Relaxed crystal structures

HfAgGa (P-6m2), relaxed in r2SCAN:
{"group": "P-6m2", "cell": {"a": 4.473, "c": 6.171}, "sites": [["Hf", "1a", 0, 0, 0], ["Hf", "1b", 0, 0, 0.5], ["Ga", "2h", "1/3", "2/3", 0.2416], ["Ag", "2i", "2/3", "1/3", 0.2543]]}

HfGaSb (P4/nmm), relaxed in r2SCAN:
{"group": "P4/nmm", "origin": 2, "cell": {"a": 3.873, "c": 8.491}, "sites": [["Ga", "2a", 0.75, 0.25, 0], ["Hf", "2c", 0.25, 0.25, 0.2626], ["Sb", "2c", 0.25, 0.25, 0.6295]]}

HfGaSb (I4/mmm), relaxed in r2SCAN:
{"group": "I4/mmm", "cell": {"a": 3.849, "c": 16.902}, "sites": [["Ga", "4c", 0, 0.5, 0], ["Hf", "4e", 0, 0, 0.1224], ["Sb", "4e", 0, 0, 0.3089]]}

Hf2Ga3Sb (Cmcm), relaxed in r2SCAN:
{"group": "Cmcm", "cell": {"a": 4.011, "b": 29.088, "c": 3.922}, "sites": [["Hf", "4c", 0, 0.042, 0.25], ["Hf", "4c", 0, 0.1779, 0.25], ["Ga", "4c", 0, 0.4659, 0.25], ["Ga", "4c", 0, 0.6099, 0.25], ["Ga", "4c", 0, 0.8888, 0.25], ["Sb", "4c", 0, 0.2845, 0.25]]}

Hf2Ga3Bi (Cmcm), relaxed in r2SCAN:
{"group": "Cmcm", "cell": {"a": 4.053, "b": 29.357, "c": 3.963}, "sites": [["Hf", "4c", 0, 0.0414, 0.25], ["Hf", "4c", 0, 0.1741, 0.25], ["Ga", "4c", 0, 0.4664, 0.25], ["Ga", "4c", 0, 0.6083, 0.25], ["Ga", "4c", 0, 0.8906, 0.25], ["Bi", "4c", 0, 0.2859, 0.25]]}

HfTiGa3Sb (Cmcm), relaxed in r2SCAN:
{"group": "Cmcm", "cell": {"a": 3.922, "b": 28.697, "c": 3.858}, "sites": [["Ti", "4c", 0, 0.0393, 0.25], ["Hf", "4c", 0, 0.1758, 0.25], ["Ga", "4c", 0, 0.467, 0.25], ["Ga", "4c", 0, 0.6058, 0.25], ["Ga", "4c", 0, 0.8935, 0.25], ["Sb", "4c", 0, 0.2845, 0.25]]}

HfZrGa3Bi (Cmcm), relaxed in r2SCAN:
{"group": "Cmcm", "cell": {"a": 4.061, "b": 29.511, "c": 3.977}, "sites": [["Hf", "4c", 0, 0.0411, 0.25], ["Zr", "4c", 0, 0.1739, 0.25], ["Ga", "4c", 0, 0.4666, 0.25], ["Ga", "4c", 0, 0.6076, 0.25], ["Ga", "4c", 0, 0.8912, 0.25], ["Bi", "4c", 0, 0.2859, 0.25]]}

HfZr2Ga5Bi2 (I4/mmm), relaxed in r2SCAN:
{"group": "I4/mmm", "cell": {"a": 4.006, "c": 25.106}, "sites": [["Hf", "2a", 0, 0, 0], ["Ga", "2b", 0, 0, 0.5], ["Ga", "8g", 0, 0.5, 0.0826], ["Zr", "4e", 0, 0, 0.16], ["Bi", "4e", 0, 0, 0.2917]]}
